Relaxed surfaces of LaTe (Fm-3m)

Miller indices refer to the conventional cell with roughly a = 6.3 Å. A slab's termination, or an adsorbate's site, needn't be the most stable one. Unless it was free, the lattice is the bulk crystal's, which may come from another functional.

A (100) slab (4 La and 4 Te atoms), relaxed in LDA:
8
Lattice="4.4855 0 0 0 4.4855 0 0 0 25.1553" pbc="T T F"
Te 0 0 7.605
La 2.243 2.243 8.034
La 0 0 10.858
Te 2.243 2.243 11.112
Te 0 0 14.043
La 2.243 2.243 14.297
La 0 0 17.121
Te 2.243 2.243 17.55

A (100) slab with Te2 beyond the crystal's formula (8 La and 10 Te atoms), relaxed in LDA:
18
Lattice="4.4855 0 0 0 8.9711 0 0 0 28.327" pbc="T T F"
La 2.243 2.243 7.832
Te 0 0.078 7.891
Te 0 4.407 7.891
Te 2.243 6.728 10.912
Te 2.243 2.243 10.971
La 0 4.529 10.951
La 0 8.928 10.951
Te 0 0 14.164
La 2.243 2.243 14.164
Te 0 4.485 14.164
La 2.243 6.728 14.164
Te 2.243 2.243 17.356
La 0 4.529 17.376
Te 2.243 6.728 17.415
La 0 8.928 17.376
Te 0 0.078 20.436
Te 0 4.407 20.436
La 2.243 2.243 20.495
